Relaxed crystal structures

SrAlH5 (Pbcm), relaxed in r2SCAN:
{"group": "Pbcm", "cell": {"a": 4.633, "b": 12.482, "c": 5.023}, "sites": [["Sr", "4d", 0.2227, 0.0966, 0.25], ["Al", "4d", 0.2212, 0.8358, 0.25], ["H", "4c", 0.9527, 0.25, 0], ["H", "4d", 0.0993, 0.4077, 0.25], ["H", "4d", 0.4871, 0.2617, 0.25], ["H", "8e", 0.3185, 0.5785, 0.5022]]}

KAlH4 (P4/mmm), relaxed in r2SCAN:
{"group": "P4/mmm", "cell": {"a": 3.53, "c": 5.681}, "sites": [["K", "1d", 0.5, 0.5, 0.5], ["Al", "1a", 0, 0, 0], ["H", "2f", 0, 0.5, 0], ["H", "2g", 0, 0, 0.2941]]}
